Relaxed structures: P63/mmc Ru2B3(10-12) on Pmc21 ScAlN2(010) [wurtzite (10-10)]

2 cells of Ru2B3(10-12) on 5 of ScAlN2(010), with [1-210] along [10-1]; the film is strained by +3.0% and −0.2% in the plane and −0.8% along its normal. The learned potential PET-MAD placed the film on the substrate, for up to three pairs of terminations. DFT then relaxed up to 6 Å on each side of the interface, with the rest of the substrate held and the rest of the film rigid, and the same atoms of each slab alone.

The strained slab of P63/mmc Ru2B3(10-12) alone (60 B and 40 Ru atoms), relaxed in r2SCAN+rVV10:
100
Lattice="3.3217 4.9339 0 -9.9652 9.8678 0 0 0 24" pbc="T T F"
B -3.633 4.878 6.598
B -1.975 7.344 6.599
Ru -4.041 6.918 6.838
Ru -2.381 9.388 6.846
B -9.362 10.282 7.004
B -6.444 11.935 6.989
B -7.916 11.115 7.138
B -6.266 13.581 7.115
Ru -1.886 3.73 7.311
Ru -0.227 6.198 7.312
B -0.665 8.265 7.349
B -2.323 5.797 7.358
B -5.753 7.967 7.675
B -4.056 10.414 7.763
Ru -6.142 10.014 7.988
Ru -4.497 12.442 7.976
Ru 0.449 2.251 8.256
Ru 2.112 4.738 8.258
B -1.77 1.903 8.382
B -0.077 4.353 8.375
B -3.453 6.511 8.767
B -1.81 8.99 8.778
Ru -5.634 6.175 9.046
Ru -3.999 8.608 9.049
B -7.794 11.027 9.003
B -6.135 13.493 8.992
Ru -1.753 5.419 9.539
Ru -0.096 7.888 9.541
B -9.517 10.362 9.515
B -7.847 12.827 9.481
B -3.922 5.053 9.794
B -2.264 7.519 9.794
B -5.629 9.655 10.011
B -3.976 12.113 9.995
Ru -7.812 9.272 10.296
Ru -6.147 11.739 10.309
Ru -1.184 1.532 10.548
Ru 0.481 3.996 10.533
B -1.707 3.632 10.781
B -0.049 6.097 10.781
B -5.062 5.77 11.07
B -3.404 8.234 11.071
Ru -5.582 7.872 11.319
B -9.437 10.303 11.341
Ru -3.92 10.341 11.314
B -7.775 12.77 11.324
B 0.501 2.219 11.808
Ru -3.343 4.67 11.839
B 2.162 4.686 11.808
Ru -1.682 7.137 11.839
B -3.867 6.771 12.097
B -2.206 9.238 12.097
B -7.213 8.898 12.35
B -5.552 11.365 12.35
Ru -7.756 10.994 12.604
Ru -6.095 13.461 12.604
Ru -1.119 3.256 12.846
Ru 0.542 5.723 12.846
B -1.666 5.367 13.119
B -0.005 7.834 13.119
B -5.007 7.497 13.378
B -3.346 9.963 13.378
B 0.589 2.162 13.65
B 2.25 4.629 13.65
Ru -7.175 7.127 13.61
Ru -5.514 9.594 13.61
B -1.1 1.481 14.135
B 0.561 3.948 14.135
Ru -3.29 6.398 14.153
Ru -1.629 8.865 14.153
B -5.484 6.042 14.436
B -3.824 8.509 14.436
B -7.127 10.605 14.654
B -5.466 13.072 14.654
Ru -9.356 10.247 14.88
Ru -7.695 12.714 14.88
Ru -1.033 4.956 15.138
Ru 0.628 7.423 15.138
B -3.261 4.619 15.466
B -1.6 7.086 15.466
B -6.686 6.816 15.824
B -5.025 9.283 15.824
Ru -7.164 8.889 15.944
Ru -5.503 11.356 15.944
B -1.006 1.407 16.016
B 0.655 3.874 16.016
B -0.975 3.166 16.491
B 0.686 5.633 16.491
Ru -4.961 5.703 16.466
Ru -3.3 8.17 16.466
B -5.432 7.779 16.647
B -3.771 10.246 16.647
B -8.724 9.774 16.98
B -7.063 12.242 16.98
Ru 0.777 2.023 17.096
Ru 2.438 4.49 17.096
Ru -2.635 4.199 17.335
Ru -0.974 6.666 17.335
B -2.965 6.184 17.384
B -1.304 8.651 17.384

The interface (40 Al, 60 B, 80 N, 40 Ru and 40 Sc atoms), relaxed in r2SCAN+rVV10:
260
Lattice="3.3217 4.9339 0 -9.9652 9.8678 0 0 0 48" pbc="T T F"
N -0.006 2.862 7.031
Sc -3.328 4.903 7.006
Sc -0.006 4.903 7.006
N -6.65 7.796 7.031
N -3.328 7.796 7.031
N -0.006 7.796 7.031
Sc -6.649 9.837 7.006
Sc -3.328 9.837 7.006
N -6.65 12.73 7.031
Sc -6.649 14.771 7.006
Al -1.667 2.433 7.868
Al -4.989 7.366 7.868
Al -1.668 7.367 7.868
Al -8.311 12.3 7.868
Al -4.989 12.3 7.868
N -4.989 5.445 8.013
N -1.667 5.445 8.013
N 1.654 5.445 8.013
N -8.311 10.379 8.013
N -4.989 10.379 8.013
N -1.666 2.97 9.682
N 1.656 2.97 9.682
N -4.988 7.904 9.682
N -1.666 7.904 9.682
N -4.988 12.838 9.682
Al -1.666 4.844 9.802
Al 1.656 4.844 9.802
Al -8.309 9.778 9.802
Al -4.988 9.778 9.802
Al -1.666 9.778 9.802
N -0.005 0.309 10.707
N -3.326 5.243 10.707
N -0.005 5.243 10.707
N -6.648 10.177 10.707
N -3.326 10.177 10.707
Sc -0.004 2.473 10.755
Sc -6.647 7.407 10.755
Sc -3.325 7.407 10.755
Sc -0.004 7.407 10.755
Sc -6.647 12.341 10.755
Sc 0 0.003 12.824
Sc -3.322 4.937 12.824
Sc 0 4.937 12.824
Sc -6.644 9.871 12.824
Sc -3.322 9.871 12.824
N 0 2.775 12.872
N -6.644 7.709 12.872
N -3.322 7.709 12.872
N 0 7.709 12.872
N -6.644 12.643 12.872
Al -1.661 2.375 13.799
Al -4.983 7.309 13.799
Al -1.661 7.309 13.799
Al -8.304 12.243 13.799
Al -4.983 12.243 13.799
N -4.983 5.431 13.918
N -1.661 5.431 13.918
N 1.661 5.431 13.918
N -8.304 10.364 13.918
N -4.983 10.364 13.918
N -1.661 2.964 15.57
N 1.661 2.964 15.57
N -4.983 7.897 15.57
N -1.661 7.897 15.57
N -4.983 12.831 15.57
Al -1.661 4.842 15.689
Al 1.661 4.842 15.689
Al -8.304 9.776 15.689
Al -4.983 9.776 15.689
Al -1.661 9.776 15.689
N 0 0.308 16.616
N -3.322 5.242 16.616
N 0 5.242 16.616
N -6.644 10.176 16.616
N -3.322 10.176 16.616
Sc 0 2.47 16.664
Sc -6.644 7.404 16.664
Sc -3.322 7.404 16.664
Sc 0 7.404 16.664
Sc -6.644 12.338 16.664
Sc 0 0.003 18.739
Sc -3.322 4.937 18.739
Sc 0 4.937 18.739
Sc -6.644 9.871 18.739
Sc -3.322 9.871 18.739
N 0 2.775 18.787
N -6.644 7.709 18.787
N -3.322 7.709 18.787
N 0 7.709 18.787
N -6.644 12.643 18.787
Al -1.661 2.375 19.714
Al -4.983 7.309 19.714
Al -1.661 7.309 19.714
Al -8.304 12.243 19.714
Al -4.983 12.243 19.714
N -4.983 5.431 19.833
N -1.661 5.431 19.833
N 1.661 5.431 19.833
N -8.304 10.364 19.833
N -4.983 10.364 19.833
N -1.661 2.964 21.486
N 1.661 2.964 21.486
N -4.983 7.897 21.486
N -1.661 7.897 21.486
N -4.983 12.831 21.486
Al -1.661 4.842 21.604
Al 1.661 4.842 21.604
Al -8.304 9.776 21.604
Al -4.983 9.776 21.604
Al -1.661 9.776 21.604
N 0 0.308 22.532
N -3.322 5.242 22.532
N 0 5.242 22.532
N -6.644 10.176 22.532
N -3.322 10.176 22.532
Sc 0 2.47 22.579
Sc -6.644 7.404 22.579
Sc -3.322 7.404 22.579
Sc 0 7.404 22.579
Sc -6.644 12.338 22.579
Sc -0.077 4.94 24.638
Sc 3.3 4.929 24.625
Sc -6.603 9.878 24.631
N -0.058 2.789 24.652
Sc -3.389 4.93 24.665
N -6.59 7.712 24.693
N -3.373 7.716 24.724
N -0.093 7.707 24.709
Sc -3.308 9.867 24.659
N -6.609 12.645 24.698
Al -1.703 2.343 25.566
Al 1.616 2.41 25.56
N -8.291 10.407 25.603
Al -4.913 12.249 25.601
N 1.599 5.407 25.669
Al -4.991 7.322 25.735
Al -1.755 7.298 25.672
N -5.012 5.432 25.838
N -1.749 5.418 25.759
N -4.936 10.359 25.766
N -1.707 2.87 27.323
N 1.566 2.997 27.31
N -4.792 12.92 27.321
Al -8.27 9.878 27.369
Al -1.731 4.723 27.482
Al 1.601 4.871 27.477
N -1.839 7.865 27.476
Al -4.947 9.781 27.534
N -4.961 7.89 27.571
Al -1.742 9.734 27.575
N 0.027 0.346 28.195
N -6.61 10.343 28.236
Sc -6.604 12.613 28.214
N -0.128 5.152 28.366
Sc -0.05 7.269 28.351
N -3.371 5.143 28.513
Sc -0.04 2.549 28.572
N -3.323 10.234 28.568
Sc -6.697 7.54 28.705
Sc -3.367 7.356 28.769
B -6.979 10.484 29.626
B -3.488 4.681 29.893
B -3.518 10.053 30.017
Ru -9.179 10.167 30.245
Ru -0.64 4.973 30.465
Ru -7.473 12.476 30.504
B -5.459 13.123 30.584
Ru -2.399 2.595 30.66
B -4.698 9.041 30.877
B 0.936 3.868 31.044
B -0.927 8.372 30.95
B -0.715 1.42 31.185
Ru -6.853 8.864 31.219
Ru -5.128 11.129 31.163
Ru -4.491 5.553 31.573
B 0.974 5.646 31.627
Ru -2.907 8.114 31.642
B -0.681 3.204 31.662
B -5.143 7.631 31.797
B -3.32 10.258 31.849
B -8.47 9.839 32.27
B -6.756 12.272 32.333
Ru 0.94 2.043 32.541
Ru 2.63 4.54 32.512
Ru -2.266 4.246 32.738
Ru -0.654 6.653 32.713
B -2.89 6.334 32.859
B -1.179 8.782 32.871
B -6.18 8.371 33.172
B -4.502 10.84 33.154
B -0.619 3.108 33.521
B 1.038 5.568 33.5
Ru -6.736 10.495 33.504
Ru -5.056 12.957 33.472
B -2.302 2.433 33.974
B -0.638 4.902 33.987
Ru -4.498 7.3 33.973
Ru -2.816 9.778 33.981
B -6.656 6.928 34.24
B -4.994 9.396 34.225
B -8.373 11.536 34.535
B -6.698 14.009 34.522
Ru -0.609 1.318 34.79
Ru 1.059 3.786 34.772
Ru -2.267 5.917 35.009
Ru -0.602 8.378 34.997
B -4.466 5.538 35.271
B -2.805 8.005 35.271
B -6.152 10.126 35.52
B -4.491 12.593 35.52
B -2.217 2.342 35.809
B -0.556 4.809 35.809
Ru -8.338 9.765 35.779
Ru -6.677 12.232 35.779
B -2.253 4.132 36.286
Ru -6.098 6.565 36.303
B -0.592 6.599 36.286
Ru -4.437 9.032 36.303
B -6.622 8.668 36.556
B -4.961 11.134 36.556
B -0.008 0.946 36.823
B 1.653 3.413 36.823
Ru -0.54 3.041 37.075
Ru 1.121 5.508 37.075
Ru -3.871 5.161 37.311
Ru -2.21 7.628 37.311
B -4.402 7.257 37.61
B -2.741 9.724 37.61
B -7.761 9.392 37.834
B -6.1 11.859 37.834
B -2.16 4.064 38.127
B -0.499 6.531 38.127
Ru -8.28 11.499 38.074
Ru -6.62 13.966 38.074
B -2.203 5.861 38.614
Ru -6.038 8.282 38.593
B -0.542 8.328 38.614
Ru -4.377 10.749 38.593
B -6.573 10.398 38.852
B -4.912 12.865 38.852
B -0.018 2.727 39.265
B 1.643 5.194 39.265
Ru -2.186 2.33 39.385
Ru -0.525 4.797 39.385
Ru -3.859 6.892 39.638
Ru -2.199 9.359 39.638
B -5.989 6.501 39.965
B -4.328 8.968 39.965
Ru 0.154 0.855 40.266
Ru 1.815 3.322 40.266
B -7.719 11.126 40.26
B -6.058 13.593 40.26
B -2.153 5.749 40.487
B -0.493 8.216 40.487
B -3.595 4.923 40.627
B -1.934 7.39 40.627
Ru -6.005 10.009 40.795
Ru -4.344 12.476 40.795
B -8.059 9.575 41.006
B -6.398 12.042 41.006

The strained slab of P63/mmc Ru2B3(10-12) alone (60 B and 40 Ru atoms), relaxed in r2SCAN+rVV10:
100
Lattice="3.3217 4.9339 0 -9.9652 9.8678 0 0 0 24" pbc="T T F"
Ru -9.223 10.339 6.605
Ru -7.55 12.812 6.616
Ru -0.774 5.003 6.901
Ru 0.779 7.438 6.913
B -1.337 7.083 6.952
B -6.257 6.681 7.332
B -4.592 9.148 7.329
B -7.359 10.908 7.348
B -5.684 13.375 7.337
B -0.838 1.444 7.444
B -2.546 5.908 7.475
B 0.889 3.865 7.568
Ru -6.702 8.761 7.556
Ru -5.07 11.217 7.551
B -0.757 3.163 7.986
B 0.898 5.657 7.989
Ru -4.544 5.619 8.094
Ru -2.887 8.033 8.075
B -3.36 10.12 8.149
B -5.034 7.664 8.216
B -8.432 9.838 8.453
B -6.783 12.309 8.475
Ru 2.582 4.584 8.842
Ru 0.932 2.084 8.861
Ru -2.346 4.199 9.088
Ru -0.693 6.673 9.124
B -1.225 8.796 9.312
B -2.898 6.298 9.351
B -4.572 10.882 9.543
B -6.234 8.422 9.556
Ru -6.766 10.531 9.814
Ru -5.113 13.003 9.802
B -0.665 3.106 9.859
B 1.003 5.584 9.879
B -2.344 2.435 10.349
B -0.693 4.89 10.349
Ru -4.545 7.33 10.374
Ru -2.886 9.797 10.364
B -6.721 6.963 10.603
B -5.05 9.434 10.606
B -8.393 11.558 10.871
B -6.742 14.028 10.868
Ru -0.636 1.335 11.128
Ru 1.023 3.799 11.126
Ru -2.312 5.925 11.383
Ru -0.646 8.396 11.374
B -4.509 5.558 11.633
B -2.848 8.025 11.633
B -6.195 10.146 11.881
B -4.534 12.612 11.881
Ru -8.381 9.784 12.14
Ru -6.72 12.251 12.14
B -2.26 2.361 12.17
B -0.599 4.828 12.17
B -2.296 4.152 12.648
B -0.635 6.619 12.648
Ru -6.141 6.584 12.664
Ru -4.48 9.051 12.664
B -6.665 8.687 12.918
B -5.004 11.154 12.918
B -0.051 0.965 13.185
B 1.61 3.432 13.185
Ru -0.583 3.06 13.436
Ru 1.078 5.527 13.436
Ru -3.914 5.18 13.673
Ru -2.253 7.647 13.673
B -4.445 7.276 13.972
B -2.784 9.743 13.972
B -7.804 9.411 14.196
B -6.143 11.878 14.196
Ru -8.323 11.519 14.436
Ru -6.662 13.986 14.436
B -2.203 4.083 14.488
B -0.542 6.55 14.488
B -2.246 5.88 14.975
Ru -6.081 8.302 14.955
B -0.585 8.347 14.975
Ru -4.42 10.769 14.955
B -6.616 10.417 15.213
B -4.955 12.884 15.213
B -0.061 2.747 15.627
B 1.6 5.213 15.627
Ru -2.229 2.349 15.746
Ru -0.568 4.816 15.746
Ru -3.902 6.912 15.999
Ru -2.242 9.379 15.999
B -6.032 6.521 16.326
B -4.371 8.988 16.326
Ru 0.111 0.874 16.628
Ru 1.772 3.341 16.628
B -7.762 11.146 16.622
B -6.101 13.613 16.622
B -2.196 5.768 16.849
B -0.536 8.235 16.849
B -3.638 4.942 16.989
B -1.977 7.409 16.989
Ru -6.048 10.029 17.156
Ru -4.387 12.496 17.156
B -8.102 9.594 17.367
B -6.441 12.061 17.367

The interface (40 Al, 60 B, 80 N, 40 Ru and 40 Sc atoms), relaxed in r2SCAN+rVV10:
260
Lattice="3.3217 4.9339 0 -9.9652 9.8678 0 0 0 48" pbc="T T F"
Sc -3.328 4.903 6.937
Sc -0.006 4.903 6.937
Sc -6.649 9.837 6.937
Sc -3.328 9.837 6.937
Sc -6.649 14.771 6.937
N -0.006 2.862 6.962
N -6.65 7.796 6.962
N -3.328 7.796 6.962
N -0.006 7.796 6.962
N -6.65 12.73 6.962
Al -1.667 2.433 7.799
Al -4.989 7.366 7.799
Al -1.668 7.367 7.799
Al -8.311 12.3 7.799
Al -4.989 12.3 7.799
N -4.989 5.445 7.944
N -1.667 5.445 7.944
N 1.654 5.445 7.944
N -8.311 10.379 7.944
N -4.989 10.379 7.944
N -1.666 2.97 9.614
N 1.656 2.97 9.614
N -4.988 7.904 9.614
N -1.666 7.904 9.614
N -4.988 12.838 9.614
Al -1.666 4.844 9.733
Al 1.656 4.844 9.733
Al -8.309 9.778 9.733
Al -4.988 9.778 9.733
Al -1.666 9.778 9.733
N -0.005 0.309 10.639
N -3.326 5.243 10.639
N -0.005 5.243 10.639
N -6.648 10.177 10.639
N -3.326 10.177 10.639
Sc -0.004 2.473 10.686
Sc -6.647 7.407 10.686
Sc -3.325 7.407 10.686
Sc -0.004 7.407 10.686
Sc -6.647 12.341 10.686
Sc 0 0.003 12.755
N 0 2.775 12.803
Sc -3.322 4.937 12.755
Sc 0 4.937 12.755
N -6.644 7.709 12.803
N -3.322 7.709 12.803
N 0 7.709 12.803
Sc -6.644 9.871 12.755
Sc -3.322 9.871 12.755
N -6.644 12.643 12.803
Al -1.661 2.375 13.73
Al -4.983 7.309 13.73
Al -1.661 7.309 13.73
Al -8.304 12.243 13.73
Al -4.983 12.243 13.73
N -4.983 5.431 13.849
N -1.661 5.431 13.849
N 1.661 5.431 13.849
N -8.304 10.364 13.849
N -4.983 10.364 13.849
N -1.661 2.964 15.501
N 1.661 2.964 15.501
N -4.983 7.897 15.501
N -1.661 7.897 15.501
N -4.983 12.831 15.501
Al -1.661 4.842 15.62
Al 1.661 4.842 15.62
Al -8.304 9.776 15.62
Al -4.983 9.776 15.62
Al -1.661 9.776 15.62
N 0 0.308 16.547
N -3.322 5.242 16.547
N 0 5.242 16.547
N -6.644 10.176 16.547
N -3.322 10.176 16.547
Sc 0 2.47 16.595
Sc -6.644 7.404 16.595
Sc -3.322 7.404 16.595
Sc 0 7.404 16.595
Sc -6.644 12.338 16.595
Sc 0 0.003 18.67
N 0 2.775 18.718
Sc -3.322 4.937 18.67
Sc 0 4.937 18.67
N -6.644 7.709 18.718
N -3.322 7.709 18.718
N 0 7.709 18.718
Sc -6.644 9.871 18.67
Sc -3.322 9.871 18.67
N -6.644 12.643 18.718
Al -1.661 2.375 19.645
Al -4.983 7.309 19.645
Al -1.661 7.309 19.645
Al -8.304 12.243 19.645
Al -4.983 12.243 19.645
N -4.983 5.431 19.764
N -1.661 5.431 19.764
N 1.661 5.431 19.764
N -8.304 10.364 19.764
N -4.983 10.364 19.764
N -1.661 2.964 21.417
N 1.661 2.964 21.417
N -4.983 7.897 21.417
N -1.661 7.897 21.417
N -4.983 12.831 21.417
Al -1.661 4.842 21.535
Al 1.661 4.842 21.535
Al -8.304 9.776 21.535
Al -4.983 9.776 21.535
Al -1.661 9.776 21.535
N 0 0.308 22.463
Sc 0 2.47 22.511
N -3.322 5.242 22.463
N 0 5.242 22.463
Sc -6.644 7.404 22.511
Sc -3.322 7.404 22.511
Sc 0 7.404 22.511
N -6.644 10.176 22.463
N -3.322 10.176 22.463
Sc -6.644 12.338 22.511
Sc -6.633 9.874 24.548
N -0.025 2.771 24.634
Sc -3.258 4.907 24.593
Sc -0.015 4.934 24.606
Sc 3.285 4.934 24.575
N -6.575 7.708 24.617
N -3.241 7.733 24.606
Sc -3.23 9.88 24.555
N -6.67 12.641 24.6
N 0.023 7.695 24.665
Al -4.982 12.244 25.433
Al -4.874 7.325 25.515
Al -1.633 2.333 25.614
Al -1.642 7.309 25.606
N -8.31 10.368 25.58
N -4.92 10.37 25.564
Al -8.34 12.245 25.575
N 1.626 5.376 25.709
N -4.894 5.453 25.69
N -1.655 5.428 25.756
N -5.04 12.828 27.162
N -4.794 7.926 27.278
Al -8.4 9.788 27.347
Al -4.927 9.787 27.3
N -1.576 2.922 27.395
N 1.588 2.868 27.398
Al -4.813 4.876 27.445
N -1.649 7.959 27.375
Al -1.567 4.793 27.536
Al 1.629 4.777 27.53
Sc -6.625 7.593 28.131
N -6.623 10.089 28.105
N -3.276 10.292 28.249
N -0.018 0.279 28.253
Sc -6.609 12.346 28.345
N 0.009 5.261 28.44
Sc 0.039 7.314 28.362
N -3.226 5.327 28.497
Sc -0.007 2.295 28.635
Sc -3.263 7.48 28.6
B -3.157 9.996 29.581
B -2.95 5.302 30.014
Ru -6.677 9.759 30.113
Ru -4.838 12.135 30.416
B -5.919 7.891 30.469
B -1.076 7.803 30.633
Ru -0.679 5.746 30.654
Ru -2.335 3.321 30.805
B -8.318 10.812 30.874
B -6.532 13.216 30.921
Ru -2.848 9.006 31.241
B -8.312 9.074 31.248
Ru -4.571 6.566 31.267
B -2.424 6.795 31.274
B -6.687 11.49 31.261
B -4.032 4.466 31.357
B -0.606 2.376 31.567
B 0.98 4.817 31.633
Ru -0.097 0.274 31.97
Ru 1.567 2.753 31.968
Ru -6.695 8.041 32.42
Ru -5.113 10.404 32.37
B -4.517 8.328 32.537
B -2.929 10.786 32.516
B -2.884 3.734 32.746
B -1.238 6.172 32.684
Ru -0.668 4.09 33.009
Ru 0.987 6.54 33.009
B -8.468 9.104 33.121
B -6.8 11.558 33.098
Ru -4.578 4.809 33.557
Ru -2.909 7.266 33.552
B -6.759 9.792 33.607
B -5.112 12.223 33.569
B -2.397 5.177 33.792
B -0.746 7.632 33.783
B 0.962 3.091 34.04
B 2.619 5.547 34.047
Ru -8.484 10.867 34.346
Ru -6.823 13.327 34.345
Ru -5.126 8.702 34.616
Ru -3.484 11.166 34.586
B -4.597 6.583 34.821
B -2.93 9.047 34.821
B -1.26 4.479 35.074
B 0.398 6.943 35.07
Ru -0.738 2.38 35.346
Ru 0.923 4.847 35.346
B -6.858 9.803 35.376
B -5.197 12.27 35.376
B -6.82 8.019 35.849
B -5.159 10.486 35.849
Ru -2.976 5.569 35.88
Ru -1.315 8.036 35.88
B -2.452 3.468 36.138
B -0.791 5.935 36.138
B 0.881 1.346 36.383
B 2.541 3.813 36.383
Ru -8.526 9.111 36.636
Ru -6.865 11.578 36.636
Ru -5.196 6.973 36.885
Ru -3.535 9.44 36.885
B -4.665 4.873 37.185
B -3.004 7.34 37.185
B -1.317 2.749 37.419
B 0.344 5.215 37.419
Ru 0.859 3.113 37.644
Ru 2.52 5.58 37.644
B -6.899 8.069 37.681
B -5.238 10.536 37.681
Ru -3.043 3.852 38.193
Ru -1.382 6.319 38.193
B -5.205 8.744 38.161
B -3.544 11.211 38.161
B -0.829 4.198 38.455
B 0.832 6.665 38.455
B -9.151 9.503 38.687
B -7.49 11.97 38.687
Ru -6.921 9.858 38.898
Ru -5.26 12.325 38.898
Ru -5.255 5.244 39.256
Ru -3.594 7.711 39.256
B -3.076 5.611 39.596
B -1.415 8.078 39.596
B 0.374 3.429 39.899
B 2.035 5.896 39.899
Ru 0.848 1.357 39.974
Ru 2.509 3.824 39.974
B -5.293 8.814 40.065
B -3.632 11.281 40.065
Ru -1.364 4.56 40.387
Ru 0.297 7.027 40.387
B -5.393 7.097 40.355
B -3.732 9.564 40.355
B -0.982 2.537 40.629
B 0.678 5.004 40.629
B -7.564 10.347 40.995
B -5.903 12.814 40.995
Ru -7.081 8.206 41.085
Ru -5.42 10.673 41.085

The strained slab of P63/mmc Ru2B3(10-12) alone (60 B and 40 Ru atoms), relaxed in r2SCAN+rVV10:
100
Lattice="3.3217 4.9339 0 -9.9652 9.8678 0 0 0 24" pbc="T T F"
B -6.106 7.53 6.543
Ru -6.668 9.582 6.527
Ru -4.954 12.141 6.548
B -2.688 5.364 6.982
B -1.027 7.821 7.018
B -3.347 10.941 7.141
Ru -2.3 3.338 7.239
Ru -0.626 5.788 7.234
B -8.274 10.715 7.254
B -6.685 13.206 7.27
B -8.406 9.005 7.511
B -6.727 11.476 7.515
Ru -4.534 6.542 7.663
B -2.361 6.904 7.716
Ru -2.776 9.014 7.718
B -3.99 4.444 7.807
B -0.633 2.326 8.104
B 1.05 4.782 8.077
Ru -0.093 0.23 8.376
Ru 1.533 2.697 8.386
Ru -6.736 7.957 8.723
Ru -5.07 10.425 8.683
B -4.508 8.32 8.901
B -2.853 10.771 8.958
B -2.824 3.702 9.195
B -1.175 6.173 9.174
B -6.791 11.518 9.433
Ru -0.636 4.065 9.465
Ru 1.033 6.52 9.461
B -8.447 9.062 9.465
B -6.746 9.738 9.944
B -5.091 12.186 9.947
Ru -4.536 4.792 9.977
Ru -2.88 7.26 9.965
B -2.365 5.168 10.22
B -0.703 7.621 10.217
B 0.994 3.047 10.461
B 2.665 5.507 10.468
Ru -8.448 10.823 10.737
Ru -6.791 13.283 10.731
Ru -5.117 8.682 10.973
Ru -3.454 11.146 10.984
B -4.565 6.572 11.226
B -2.92 9.034 11.231
B -1.23 4.454 11.498
B 0.432 6.918 11.497
Ru -0.708 2.353 11.748
Ru 0.953 4.82 11.748
B -6.829 9.777 11.778
B -5.168 12.243 11.778
Ru -2.946 5.542 12.282
B -6.79 7.992 12.251
Ru -1.285 8.009 12.282
B -5.129 10.46 12.251
B -2.422 3.441 12.539
B -0.761 5.908 12.539
B -9.055 11.187 12.785
B -7.394 13.654 12.785
Ru -8.496 9.085 13.037
Ru -6.835 11.552 13.037
Ru -5.166 6.947 13.287
Ru -3.505 9.414 13.287
B -4.635 4.846 13.586
B -2.974 7.313 13.586
B -1.288 2.722 13.82
B 0.373 5.189 13.82
Ru 0.889 3.086 14.046
Ru 2.55 5.553 14.046
B -6.87 8.042 14.083
B -5.209 10.509 14.083
Ru -3.013 3.825 14.594
Ru -1.352 6.292 14.594
B -5.175 8.717 14.562
B -3.514 11.184 14.562
B -0.799 4.171 14.856
B 0.862 6.638 14.856
B -9.121 9.476 15.088
B -7.461 11.944 15.088
Ru -6.891 9.831 15.3
Ru -5.23 12.298 15.3
Ru -5.225 5.217 15.657
Ru -3.564 7.684 15.657
B -3.046 5.584 15.998
B -1.386 8.051 15.998
B 0.404 3.402 16.3
B 2.065 5.869 16.3
Ru 0.877 1.33 16.376
Ru 2.538 3.797 16.376
B -5.263 8.787 16.467
B -3.603 11.254 16.467
Ru -1.334 4.533 16.789
Ru 0.327 7 16.789
B -5.363 7.07 16.756
B -3.702 9.537 16.756
B -0.953 2.51 17.031
B 0.708 4.977 17.031
B -7.535 10.32 17.397
B -5.874 12.787 17.397
Ru -7.051 8.179 17.486
Ru -5.391 10.646 17.486
